Relaxed structures: RbCuTiN2

A uniaxial stress strained RbCuTiN2 along [001]. Positive strain is tensile. Indices refer to the conventional cell of the ordered crystal (P-4m2). The atoms and the rest of the lattice relaxed, so that the only stress is the imposed one.

RbCuTiN2 (P-4m2), -0.75% uniaxial strain along [001], relaxed in PBEsol (Quantum ESPRESSO) (doubtful):
{"group": "P-4m2", "cell": {"a": 3.567, "c": 6.372}, "sites": [["Cu", "1d", 0, 0, 0.5], ["N", "2g", 0, 0.5, 0.6453], ["Rb", "1a", 0, 0, 0], ["Ti", "1c", 0.5, 0.5, 0.5]]}

RbCuTiN2 (P-4m2), +0.75% uniaxial strain along [001], relaxed in PBEsol (Quantum ESPRESSO) (doubtful):
{"group": "P-4m2", "cell": {"a": 3.561, "c": 6.468}, "sites": [["Cu", "1d", 0, 0, 0.5], ["N", "2g", 0, 0.5, 0.6445], ["Rb", "1a", 0, 0, 0], ["Ti", "1c", 0.5, 0.5, 0.5]]}

RbCuTiN2 (P-4m2), +1.5% uniaxial strain along [001], relaxed in PBEsol (Quantum ESPRESSO) (doubtful):
{"group": "P-4m2", "cell": {"a": 3.561, "c": 6.516}, "sites": [["Cu", "1d", 0, 0, 0.5], ["N", "2g", 0, 0.5, 0.6438], ["Rb", "1a", 0, 0, 0], ["Ti", "1c", 0.5, 0.5, 0.5]]}

RbCuTiN2 (P-4m2), +1.5% uniaxial strain along [001], other dimensions held, relaxed in PBEsol (Quantum ESPRESSO) (doubtful):
{"group": "P-4m2", "cell": {"a": 3.564, "c": 6.516}, "sites": [["Cu", "1d", 0, 0, 0.5], ["N", "2g", 0, 0.5, 0.6435], ["Rb", "1a", 0, 0, 0], ["Ti", "1c", 0.5, 0.5, 0.5]]}
